Relaxed structures from a DFT study of an O vacancy holding one H in amorphous In-Zn oxide (In:Zn = 5:1)

They can include metastable forms and reference structures, such as a clean host or a free molecule. Learned potentials proposed many of the starting structures, and made any amorphous part.

A periodic cell (HIn60O101Zn12, charge +1), relaxed in r2SCAN:
174
Lattice="13.2983 0 0 0 13.2983 0 0 0 13.2983" pbc="T T T"
O 5.947 11.243 0.046
Zn 6.306 13.174 0.229
In 12.557 5.328 0.254
In 0.756 11.697 0.319
O 11.102 6.891 0.409
In 7.965 10.46 0.382
O 0.466 3.644 0.531
In 6.842 5.424 0.487
In 4.646 7.86 0.499
O 0.756 0.617 0.569
O 8.647 8.395 0.566
In 11 9.028 0.746
O 2.943 12.204 0.794
O 3.271 2.647 0.904
O 0.782 6.728 0.91
O 13.081 9.797 0.949
In 10.129 13.07 0.87
O 3.075 9.027 1.025
O 10.105 10.94 1.194
H 3.119 5.284 1.266
Zn 10.114 3.876 1.621
O 11.514 1.241 1.702
O 6.087 1.023 1.764
O 6.1 7.236 1.79
O 8.707 5.563 1.9
In 5.05 2.744 2.113
In 1.762 3.625 2.134
O 5.934 4.665 2.293
O 11.698 4.848 2.34
Zn 10.578 6.44 2.467
O 0.828 11.793 2.522
In 0.073 0.501 2.645
O 8.912 2.737 2.563
In 8.03 7.915 2.563
O 7.669 10.068 2.59
In 1.248 7.176 2.821
O 10.253 8.359 2.843
Zn 2.841 11.895 2.766
O 9.252 13.034 2.809
Zn 13.083 10.217 2.946
Zn 5.014 6.275 3.147
In 7.51 0.996 3.206
In 9.586 10.879 3.265
O 0.799 2.279 3.38
In 7.728 4.392 3.439
O 3.503 3.304 3.522
O 1.101 5.186 3.528
In 10.47 1.483 3.618
O 3.187 7.305 3.586
O 3.083 0.166 3.839
O 0.056 8.49 3.774
O 4.144 10.911 3.83
O 11.947 0.034 4.046
O 6.37 2.688 4.14
O 11.478 10.467 4.142
O 7.671 6.713 4.272
O 6.612 12.723 4.341
In 12.387 4.6 4.354
In 6.483 10.596 4.366
O 5.732 8.69 4.59
O 10.983 6.205 4.652
In 3.689 9.068 4.696
In 2.274 1.808 4.818
In 11.468 8.342 4.802
O 8.744 1.384 4.916
O 11.279 2.939 4.862
In 2.578 5.426 5.03
O 4.773 5.576 4.955
O 8.55 10.901 5.124
In 4.642 12.846 5.101
In 4.786 3.464 5.292
O 8.164 4.407 5.424
Zn 6.169 7.049 5.512
In 11.937 12.008 5.576
In 9.141 6.168 5.789
O 4.184 1.421 5.946
In 8.399 12.906 5.911
O 2.684 3.621 6.092
O 9.736 8.231 6.066
O 0.751 1.304 6.197
O 0.052 4.759 6.221
In 7.594 2.638 6.306
O 2.079 6.778 6.418
O 5.424 11.426 6.434
O 10.582 0.132 6.533
O 0.383 11.441 6.516
O 3.324 9.255 6.689
In 11.047 2.167 6.753
O 12.441 8.179 6.768
Zn 9.147 10.014 6.864
O 7.059 0.803 7.125
O 11.022 10.779 7.126
O 5.679 3.525 7.23
In 0.935 3.143 7.339
In 0.203 6.477 7.407
O 5.702 7.104 7.363
O 9.267 2.896 7.496
In 1.062 13.136 7.634
O 8.543 11.784 7.712
In 3.45 7.437 7.808
In 12.838 9.98 7.848
O 8.956 6.147 7.922
In 4.396 1.802 7.981
In 10.445 7.653 8.042
In 4.079 10.694 8.027
O 12.302 2.744 8.224
In 6.635 12.313 8.261
In 10.478 12.411 8.419
O 2.232 1.714 8.487
In 5.83 5.247 8.519
O 4.735 13.092 8.549
Zn 6.872 8.399 8.55
O 8.724 8.999 8.569
O 2.43 11.888 8.574
O 11.9 6.151 8.834
O 6.027 10.244 8.92
O 12.628 12.914 8.857
O 1.413 7.156 9.009
O 0.992 4.173 9.243
O 3.973 5.904 9.315
In 8.898 2.627 9.444
O 3.72 8.862 9.404
O 11.473 8.963 9.35
O 0.566 10.3 9.629
O 10.003 0.854 9.66
O 7.177 4.067 9.726
In 12.15 4.148 9.802
O 6.639 6.904 9.88
O 4.791 2.253 9.984
In 8.518 5.777 10.029
O 10.078 4.153 10.305
In 1.825 8.775 10.289
In 1.733 2.422 10.411
In 9.592 9.597 10.445
O 10.235 11.663 10.387
O 6.86 12.704 10.422
In 1.801 5.665 10.494
In 4.648 0.18 10.591
In 1.811 11.864 10.555
In 12.001 0.32 10.688
In 4.729 7.344 10.772
O 9.762 7.261 10.83
In 11.89 7.294 10.758
In 6.116 10.654 11.011
O 4.094 11.508 11.041
O 12.982 2.201 11.101
Zn 12.466 10.276 11.141
O 2.442 0.557 11.234
In 8.826 13.149 11.205
In 6.226 2.758 11.368
O 12.918 5.505 11.395
O 8.216 2.098 11.454
O 2.643 3.999 11.454
O 0.132 8.418 11.525
O 7.979 10.107 11.617
O 2.668 7.264 11.672
O 13.217 12.076 11.681
O 10.997 9.402 12.016
Zn 9.417 3.626 12.122
O 5.087 8.999 12.079
O 1.931 10.36 12.189
O 8.307 5.306 12.302
O 10.858 0.623 12.413
O 5.033 0.935 12.486
O 5.098 6.196 12.637
Zn 9.348 6.938 12.763
In 3.774 4.503 13.039
In 3.906 10.67 13.027
O 5.744 3.66 13.14
In 12.451 2.089 13.223
O 10.971 3.695 13.204
In 1.291 8.466 13.226
O 8.265 12.706 13.207
In 2.94 0.842 13.281

A periodic cell (HIn60O101Zn12, charge +1), relaxed in HSE06:
174
Lattice="13.2983 0 0 0 13.2983 0 0 0 13.2983" pbc="T T T"
O 5.954 11.217 0.064
Zn 6.302 13.16 0.249
In 12.559 5.328 0.261
In 0.771 11.682 0.321
O 11.104 6.894 0.412
In 7.967 10.449 0.37
In 6.832 5.407 0.487
In 4.686 7.869 0.47
O 0.75 0.594 0.573
O 0.443 3.64 0.568
O 8.628 8.388 0.572
In 11 9.029 0.739
O 2.937 12.184 0.804
O 3.259 2.638 0.884
O 0.786 6.735 0.906
O 13.082 9.792 0.933
In 10.116 13.059 0.867
O 3.104 9.011 0.978
O 10.094 10.93 1.194
H 3.161 5.272 1.268
Zn 10.123 3.887 1.641
O 11.514 1.214 1.704
O 6.127 1.049 1.778
O 6.089 7.199 1.783
O 8.7 5.547 1.907
In 5.038 2.725 2.076
In 1.765 3.582 2.145
O 5.959 4.612 2.283
O 11.702 4.87 2.362
Zn 10.572 6.452 2.457
O 0.827 11.778 2.52
In 0.059 0.468 2.64
O 8.931 2.733 2.587
In 8.02 7.907 2.561
O 7.674 10.056 2.582
In 1.237 7.148 2.821
O 10.241 8.362 2.837
Zn 2.854 11.89 2.785
O 9.248 13.028 2.798
Zn 13.076 10.2 2.937
Zn 4.972 6.215 3.107
In 7.523 1.003 3.231
In 9.58 10.877 3.262
O 0.849 2.205 3.366
In 7.742 4.379 3.449
O 3.531 3.238 3.504
O 1.116 5.161 3.528
In 10.481 1.472 3.616
O 3.162 7.318 3.589
O 0.025 8.456 3.744
O 4.178 10.884 3.815
O 3.08 0.108 3.929
O 11.948 0.028 4.056
O 11.467 10.468 4.146
O 6.409 2.693 4.212
O 7.678 6.713 4.271
In 6.473 10.611 4.308
O 6.596 12.722 4.336
In 12.368 4.623 4.375
O 5.754 8.713 4.599
O 10.984 6.22 4.675
In 3.716 9.064 4.687
In 2.276 1.778 4.839
In 11.463 8.347 4.801
O 8.771 1.361 4.918
O 11.317 2.922 4.854
O 4.744 5.557 4.925
In 2.558 5.429 5.046
O 8.535 10.917 5.111
In 4.664 12.869 5.151
In 4.769 3.451 5.287
O 8.22 4.403 5.419
Zn 6.152 7.047 5.484
In 11.924 12.006 5.583
In 9.141 6.185 5.786
In 8.399 12.903 5.918
O 4.181 1.438 5.978
O 2.66 3.615 6.061
O 9.747 8.241 6.071
O 0.776 1.305 6.237
O 0.064 4.788 6.22
In 7.579 2.635 6.279
O 2.089 6.771 6.436
O 10.594 0.136 6.549
O 0.355 11.454 6.538
O 5.388 11.458 6.479
In 11.027 2.171 6.738
O 3.35 9.241 6.674
O 12.45 8.204 6.766
Zn 9.142 10.033 6.865
O 7.045 0.792 7.077
O 11.013 10.798 7.141
O 5.662 3.542 7.228
In 0.927 3.154 7.343
O 5.705 7.098 7.344
In 0.203 6.506 7.4
O 9.239 2.849 7.491
O 8.527 11.806 7.718
In 1.048 13.13 7.655
In 3.46 7.438 7.805
O 8.986 6.163 7.915
In 12.82 9.994 7.858
In 4.378 1.834 8.013
In 10.446 7.677 8.038
In 4.064 10.68 8.023
O 12.273 2.798 8.19
In 6.612 12.335 8.258
In 10.468 12.428 8.427
O 2.232 1.76 8.511
In 5.831 5.266 8.496
Zn 6.865 8.418 8.555
O 8.726 9.008 8.575
O 2.443 11.906 8.58
O 4.746 13.155 8.593
O 11.906 6.184 8.829
O 6.008 10.26 8.925
O 12.619 12.931 8.875
O 1.41 7.141 9.01
O 0.965 4.172 9.255
O 3.991 5.915 9.298
In 8.938 2.639 9.443
O 3.703 8.859 9.39
O 11.467 8.97 9.352
O 0.582 10.295 9.615
O 10.006 0.856 9.682
O 7.199 4.105 9.694
In 12.14 4.193 9.765
O 6.633 6.912 9.865
O 4.825 2.273 10.013
In 8.519 5.806 10.008
O 10.085 4.177 10.29
In 1.817 8.762 10.272
In 1.704 2.423 10.429
In 9.592 9.611 10.446
O 10.21 11.669 10.38
O 6.868 12.7 10.422
In 1.769 5.667 10.499
In 4.67 0.205 10.626
In 1.834 11.858 10.561
In 12.008 0.301 10.714
In 4.72 7.339 10.761
O 9.765 7.258 10.831
In 11.883 7.309 10.756
In 6.119 10.664 11.006
O 12.982 2.172 11.124
O 4.109 11.524 11.055
O 2.434 0.559 11.232
Zn 12.489 10.265 11.154
In 8.82 13.153 11.198
In 6.276 2.859 11.307
O 8.222 2.13 11.425
O 12.894 5.516 11.396
O 2.612 4.012 11.454
O 0.138 8.413 11.521
O 2.658 7.26 11.644
O 7.972 10.094 11.614
O 13.236 12.061 11.684
O 10.995 9.398 12.013
Zn 9.436 3.661 12.112
O 5.091 8.995 12.05
O 1.941 10.358 12.182
O 8.29 5.311 12.305
O 10.868 0.601 12.427
O 4.981 0.877 12.543
O 5.091 6.193 12.626
Zn 9.343 6.942 12.762
In 3.768 4.495 13.019
In 3.912 10.672 13.02
O 5.733 3.665 13.095
In 12.447 2.081 13.236
O 10.972 3.689 13.221
In 1.308 8.459 13.214
O 8.268 12.702 13.19
In 2.924 0.818 13.278

A periodic cell (HIn60O101Zn12, charge +1), relaxed in r2SCAN:
174
Lattice="13.2983 0 0 0 13.2983 0 0 0 13.2983" pbc="T T T"
O 5.955 11.263 0.058
In 12.428 5.24 0.197
Zn 6.317 13.191 0.242
In 0.754 11.731 0.313
O 11.141 6.9 0.426
In 7.962 10.469 0.388
O 0.433 3.652 0.522
In 6.829 5.434 0.486
In 4.617 7.826 0.499
O 0.756 0.627 0.577
H 1.687 6.106 0.62
O 8.687 8.408 0.573
In 10.977 9.038 0.748
O 2.948 12.206 0.8
O 3.247 2.626 0.918
O 0.907 6.662 0.871
O 13.084 9.78 0.942
In 10.126 13.081 0.876
O 3.04 9.006 1.037
O 10.122 10.954 1.201
Zn 10.08 3.882 1.631
O 11.519 1.238 1.709
O 6.083 1.037 1.778
O 6.114 7.249 1.782
O 8.729 5.567 1.906
In 5.058 2.781 2.046
In 1.759 3.612 2.125
O 5.958 4.679 2.322
O 11.691 4.843 2.326
Zn 10.58 6.443 2.493
O 0.821 11.799 2.507
O 8.902 2.728 2.57
In 8.03 7.921 2.567
O 7.682 10.077 2.587
In 0.08 0.514 2.659
Zn 2.845 11.893 2.762
O 9.248 13.042 2.812
In 1.327 7.235 2.885
O 10.247 8.365 2.856
Zn 13.061 10.247 2.935
Zn 5.015 6.274 3.143
In 7.509 1.017 3.22
In 9.594 10.897 3.268
O 0.787 2.306 3.395
O 3.515 3.296 3.521
In 7.744 4.405 3.456
O 1.124 5.23 3.494
In 10.475 1.488 3.62
O 3.252 7.357 3.579
O 0.008 8.483 3.691
O 4.18 10.925 3.808
O 3.035 0.131 3.881
O 11.948 0.033 4.047
O 6.412 2.702 4.188
O 11.485 10.474 4.15
In 12.4 4.597 4.336
O 7.677 6.702 4.276
In 6.508 10.615 4.365
O 6.621 12.739 4.351
O 5.777 8.707 4.612
O 11.002 6.21 4.65
In 3.742 9.103 4.713
In 2.278 1.81 4.823
In 11.458 8.351 4.801
O 8.765 1.385 4.928
O 11.29 2.945 4.862
O 4.759 5.58 4.96
In 2.563 5.391 5.055
O 8.567 10.911 5.127
In 4.644 12.844 5.099
In 4.794 3.463 5.281
O 8.242 4.393 5.423
Zn 6.173 7.042 5.508
In 11.94 12.02 5.587
In 9.154 6.172 5.796
O 4.195 1.419 5.939
In 8.405 12.914 5.919
O 2.697 3.603 6.115
O 9.738 8.233 6.072
O 0.749 1.304 6.194
O 0.112 4.769 6.182
In 7.586 2.642 6.295
O 2.084 6.814 6.38
O 5.434 11.422 6.428
O 10.588 0.138 6.545
O 0.388 11.443 6.513
O 12.456 8.193 6.748
O 3.326 9.283 6.693
In 11.018 2.181 6.752
Zn 9.153 10.02 6.866
O 7.062 0.806 7.136
O 11.027 10.782 7.129
O 5.685 3.534 7.225
In 0.929 3.133 7.342
In 0.207 6.484 7.384
O 5.697 7.108 7.358
O 9.243 2.893 7.512
In 1.065 13.14 7.633
O 8.547 11.784 7.713
In 3.465 7.455 7.78
In 12.844 9.986 7.844
O 8.951 6.155 7.93
In 4.4 1.794 7.973
In 10.443 7.657 8.048
In 4.088 10.714 8.035
O 12.289 2.769 8.207
In 6.64 12.312 8.258
In 10.476 12.413 8.425
O 2.228 1.704 8.49
In 5.838 5.25 8.515
Zn 6.879 8.406 8.541
O 4.73 13.072 8.541
O 8.732 9.005 8.573
O 2.421 11.881 8.572
O 11.905 6.155 8.811
O 6.032 10.242 8.921
O 12.628 12.911 8.855
O 1.426 7.142 8.984
O 0.992 4.169 9.241
O 3.973 5.916 9.302
O 3.725 8.859 9.401
O 11.483 8.961 9.351
In 8.855 2.623 9.453
O 0.569 10.292 9.632
O 9.993 0.858 9.669
O 7.157 4.082 9.75
In 12.142 4.154 9.798
O 6.645 6.917 9.866
O 4.809 2.234 9.966
In 8.517 5.778 10.038
O 10.062 4.143 10.304
In 1.821 8.754 10.265
In 1.743 2.419 10.422
In 1.939 5.632 10.41
O 10.234 11.66 10.392
O 6.864 12.692 10.418
In 9.59 9.594 10.454
In 4.667 0.177 10.587
In 1.813 11.866 10.55
In 11.996 0.326 10.68
In 11.899 7.288 10.746
O 9.768 7.26 10.838
In 4.752 7.372 10.769
In 6.119 10.654 11.013
O 4.104 11.511 11.044
O 12.984 2.197 11.098
Zn 12.454 10.289 11.126
O 2.449 0.546 11.234
In 8.82 13.153 11.207
In 6.168 2.785 11.411
O 2.713 3.978 11.436
O 12.863 5.49 11.399
O 8.17 2.096 11.458
O 0.138 8.413 11.526
O 7.975 10.092 11.628
O 2.667 7.263 11.666
O 13.211 12.082 11.676
O 11.004 9.404 12.017
Zn 9.374 3.605 12.114
O 5.069 9.019 12.106
O 1.94 10.398 12.195
O 8.314 5.31 12.317
O 10.862 0.62 12.414
O 5.051 0.948 12.482
O 5.149 6.22 12.591
Zn 9.358 6.935 12.772
In 3.923 10.681 13.039
In 3.671 4.616 13.142
In 12.447 2.059 13.219
O 10.922 3.646 13.207
O 5.688 3.684 13.188
In 1.29 8.569 13.202
O 8.27 12.708 13.209
In 2.958 0.84 13.271

A periodic cell (HIn60O101Zn12, charge +1), relaxed in HSE06:
174
Lattice="13.2983 0 0 0 13.2983 0 0 0 13.2983" pbc="T T T"
O 5.958 11.256 0.07
In 12.383 5.226 0.22
In 0.767 11.727 0.312
Zn 6.315 13.193 0.259
In 7.955 10.47 0.387
In 6.809 5.421 0.493
O 11.117 6.906 0.465
In 4.655 7.831 0.46
O 0.743 0.599 0.576
O 0.394 3.652 0.56
H 1.673 6.131 0.642
O 8.668 8.415 0.587
In 10.962 9.037 0.751
O 2.962 12.204 0.803
O 3.221 2.598 0.894
O 0.907 6.695 0.89
O 13.078 9.784 0.926
In 10.113 13.072 0.884
O 3.079 9.004 0.96
O 10.112 10.946 1.203
O 11.518 1.21 1.722
Zn 10.063 3.892 1.662
O 6.114 1.072 1.79
O 6.098 7.216 1.775
O 8.715 5.551 1.924
In 5.036 2.779 1.975
In 1.764 3.58 2.123
O 5.971 4.637 2.329
O 11.675 4.859 2.361
Zn 10.557 6.459 2.498
O 0.828 11.786 2.497
O 8.911 2.721 2.611
In 8.002 7.925 2.573
O 7.683 10.078 2.583
In 0.071 0.484 2.653
Zn 2.867 11.902 2.771
O 9.245 13.037 2.81
In 1.313 7.201 2.916
O 10.218 8.378 2.873
Zn 13.056 10.237 2.929
Zn 4.926 6.214 3.088
In 7.52 1.037 3.243
In 9.589 10.893 3.268
O 0.839 2.239 3.376
O 3.541 3.221 3.504
In 7.746 4.404 3.479
O 1.132 5.2 3.503
O 3.245 7.421 3.514
In 10.488 1.478 3.631
O 13.277 8.458 3.666
O 4.228 10.918 3.782
O 3.015 0.063 3.984
O 11.958 0.033 4.064
O 11.478 10.482 4.156
O 6.46 2.712 4.27
O 7.685 6.703 4.279
In 6.505 10.638 4.327
O 6.615 12.751 4.345
In 12.373 4.619 4.364
O 5.803 8.733 4.606
O 11.01 6.229 4.687
In 3.773 9.11 4.674
In 2.279 1.778 4.842
In 11.453 8.365 4.806
O 8.796 1.366 4.937
O 11.33 2.928 4.873
O 4.686 5.567 4.927
In 2.496 5.347 5.112
O 8.558 10.929 5.118
In 4.667 12.861 5.136
In 4.783 3.455 5.26
O 8.303 4.395 5.427
Zn 6.14 7.036 5.457
In 11.931 12.027 5.599
In 9.152 6.195 5.803
In 8.404 12.915 5.924
O 4.201 1.43 5.959
O 2.684 3.57 6.121
O 9.756 8.242 6.091
O 0.77 1.309 6.239
O 0.167 4.806 6.172
In 7.577 2.643 6.277
O 2.097 6.855 6.347
O 5.425 11.445 6.449
O 0.365 11.463 6.54
O 10.604 0.149 6.569
O 12.476 8.233 6.742
O 3.37 9.296 6.652
In 10.988 2.191 6.758
Zn 9.159 10.042 6.87
O 7.053 0.796 7.101
O 11.024 10.807 7.149
O 5.679 3.549 7.204
O 5.711 7.101 7.321
In 0.916 3.133 7.365
In 0.211 6.531 7.363
O 9.208 2.851 7.524
In 3.503 7.476 7.727
O 8.541 11.806 7.717
In 1.053 13.138 7.66
O 8.965 6.172 7.932
In 12.831 10.006 7.856
In 4.383 1.809 7.985
In 4.084 10.718 8.022
In 10.438 7.677 8.062
O 12.255 2.856 8.181
In 6.63 12.331 8.252
In 10.465 12.434 8.439
O 2.222 1.733 8.526
In 5.882 5.258 8.469
Zn 6.887 8.429 8.53
O 8.742 9.026 8.581
O 2.428 11.892 8.58
O 4.732 13.098 8.555
O 11.921 6.205 8.797
O 1.476 7.097 8.937
O 6.021 10.258 8.922
O 12.618 12.925 8.879
O 4.026 5.915 9.233
O 0.969 4.162 9.275
O 3.723 8.847 9.365
O 11.481 8.972 9.363
In 8.852 2.628 9.466
O 0.606 10.249 9.618
O 9.981 0.86 9.697
O 7.161 4.109 9.739
In 12.114 4.229 9.773
O 6.646 6.93 9.832
O 4.859 2.221 9.959
In 8.511 5.79 10.036
In 1.825 8.687 10.234
O 10.039 4.155 10.289
In 2.127 5.577 10.274
O 10.218 11.667 10.395
O 6.87 12.687 10.412
In 1.7 2.402 10.456
In 9.594 9.609 10.463
In 4.674 0.183 10.592
In 1.833 11.835 10.555
In 11.996 0.29 10.717
In 4.78 7.384 10.743
O 9.739 7.272 10.838
In 11.869 7.311 10.779
In 6.131 10.667 11.004
O 12.989 2.14 11.137
Zn 12.493 10.252 11.13
O 4.12 11.518 11.053
O 2.45 0.529 11.233
In 8.811 13.154 11.209
In 6.166 2.808 11.407
O 2.744 3.951 11.414
O 12.656 5.48 11.439
O 8.153 2.116 11.45
O 0.175 8.377 11.521
O 2.712 7.21 11.578
O 7.979 10.102 11.633
O 13.225 12.047 11.671
O 11.026 9.356 12.011
Zn 9.378 3.632 12.108
O 5.091 9.026 12.075
O 1.945 10.407 12.205
O 8.297 5.318 12.335
O 10.869 0.591 12.437
O 5.044 0.935 12.489
O 5.169 6.227 12.565
Zn 9.342 6.944 12.779
In 3.934 10.682 13.029
In 3.634 4.651 13.142
In 12.433 2.048 13.238
O 10.893 3.615 13.246
O 5.658 3.694 13.174
In 1.291 8.585 13.207
O 8.273 12.708 13.202
In 2.952 0.819 13.256

A periodic cell (HIn60O101Zn12, charge +1), relaxed in r2SCAN:
174
Lattice="13.2983 0 0 0 13.2983 0 0 0 13.2983" pbc="T T T"
O 5.934 11.263 0.056
In 12.481 5.363 0.227
Zn 6.312 13.187 0.238
In 0.733 11.669 0.307
O 0.536 3.639 0.394
O 11.055 6.893 0.439
In 7.944 10.465 0.389
O 0.696 0.61 0.544
In 6.839 5.447 0.512
In 4.618 7.859 0.527
O 8.64 8.428 0.552
In 10.965 9.032 0.755
O 2.911 12.193 0.788
O 3.226 2.6 0.897
O 0.786 6.663 0.893
O 13.065 9.774 0.945
In 10.099 13.081 0.904
O 3.033 9.024 1.044
O 10.094 10.953 1.201
O 11.464 1.381 1.717
Zn 10.418 3.479 1.679
O 6.109 1.041 1.775
O 6.077 7.252 1.817
O 8.637 5.739 1.945
In 5.075 2.782 1.963
In 1.881 3.701 2.166
O 6 4.647 2.334
O 11.761 4.77 2.286
Zn 10.53 6.354 2.443
O 0.808 11.804 2.494
In 0.095 0.541 2.623
O 8.936 2.72 2.554
In 8.031 7.877 2.568
O 7.653 10.048 2.591
In 1.259 7.186 2.798
O 10.239 8.372 2.841
Zn 2.818 11.878 2.767
O 9.249 13.021 2.839
Zn 13.076 10.226 2.939
In 7.504 1.019 3.238
Zn 5.046 6.258 3.168
O 0.827 2.337 3.312
In 9.58 10.824 3.271
In 7.816 4.396 3.428
O 3.588 3.245 3.494
O 1.112 5.202 3.541
O 3.173 7.307 3.62
In 10.474 1.402 3.709
O 0.07 8.497 3.758
O 4.144 10.911 3.823
O 3.008 0.117 3.89
O 11.982 13.284 3.988
O 11.481 10.459 4.149
O 6.475 2.717 4.254
In 12.405 4.586 4.347
O 7.632 6.71 4.343
In 6.466 10.596 4.341
O 6.592 12.727 4.347
O 10.991 6.196 4.556
O 5.71 8.709 4.641
In 3.669 9.081 4.713
In 2.275 1.823 4.8
In 11.481 8.324 4.772
O 8.757 1.356 4.941
O 11.344 2.893 4.864
In 2.599 5.477 5.041
O 4.774 5.579 4.969
O 8.53 10.887 5.126
In 4.617 12.847 5.112
In 4.797 3.459 5.265
O 8.449 4.325 5.359
Zn 6.145 7.069 5.558
In 11.947 12.002 5.567
In 9.152 6.18 5.777
O 4.182 1.435 5.942
In 8.359 12.889 5.914
O 2.665 3.636 6.046
O 9.758 8.222 6.054
O 0.745 1.313 6.17
O 0.016 4.766 6.235
In 7.598 2.662 6.282
O 10.6 0.14 6.505
O 2.068 6.767 6.465
O 0.391 11.433 6.504
O 5.4 11.443 6.457
O 3.294 9.254 6.709
In 11.018 2.192 6.774
O 12.438 8.172 6.761
Zn 9.144 10.01 6.854
O 7.047 0.817 7.127
O 11.017 10.778 7.117
O 5.684 3.553 7.226
In 0.93 3.15 7.32
In 0.191 6.476 7.425
O 5.65 7.104 7.402
O 9.234 2.871 7.539
In 1.067 13.14 7.606
O 8.53 11.786 7.716
In 3.436 7.439 7.84
In 12.835 9.978 7.837
O 8.94 6.152 7.92
In 4.411 1.833 7.979
In 10.434 7.654 8.037
In 4.069 10.687 8.029
O 12.304 2.748 8.225
In 6.617 12.329 8.261
In 10.466 12.418 8.392
O 2.231 1.718 8.454
In 5.802 5.243 8.554
Zn 6.86 8.406 8.565
O 8.716 9.004 8.561
O 2.433 11.897 8.565
O 4.731 13.139 8.564
O 11.883 6.141 8.839
O 12.621 12.903 8.816
O 6.016 10.253 8.929
O 1.395 7.152 9.038
O 1.013 4.168 9.247
O 11.465 8.96 9.344
O 3.944 5.882 9.379
O 3.717 8.857 9.429
In 8.858 2.615 9.485
O 0.563 10.289 9.621
O 9.99 0.846 9.679
O 7.146 4.068 9.759
In 12.141 4.136 9.801
O 6.636 6.91 9.886
O 4.698 2.319 10.017
In 8.511 5.77 10.028
O 10.064 4.145 10.318
In 1.816 8.771 10.311
In 1.77 2.415 10.38
In 9.587 9.601 10.442
O 10.259 11.665 10.372
O 6.847 12.718 10.419
In 1.825 5.655 10.499
In 1.814 11.853 10.544
In 4.643 0.205 10.595
In 11.982 0.265 10.654
In 11.874 7.29 10.742
O 9.746 7.262 10.83
In 4.737 7.365 10.792
In 6.101 10.671 11.019
O 12.991 2.157 11.061
Zn 12.458 10.26 11.132
O 4.086 11.529 11.05
O 2.437 0.548 11.224
In 8.81 13.119 11.204
In 6.174 2.782 11.415
O 12.885 5.491 11.402
O 8.184 2.105 11.489
O 0.114 8.399 11.53
O 7.986 10.175 11.606
O 2.384 3.985 11.698
O 2.665 7.257 11.696
O 13.218 12.062 11.664
O 10.986 9.399 12.017
O 5.076 9.021 12.108
Zn 9.404 3.647 12.153
O 1.925 10.338 12.175
O 8.304 5.302 12.322
O 10.877 0.56 12.43
O 5.049 0.957 12.488
O 5.147 6.238 12.623
Zn 9.309 6.958 12.762
H 1.162 3.743 12.921
In 3.892 10.665 13.032
In 12.422 1.981 13.13
O 11.035 3.649 13.155
O 5.672 3.7 13.182
In 3.678 4.696 13.199
In 1.272 8.441 13.231
O 8.261 12.719 13.214
In 2.936 0.818 13.265
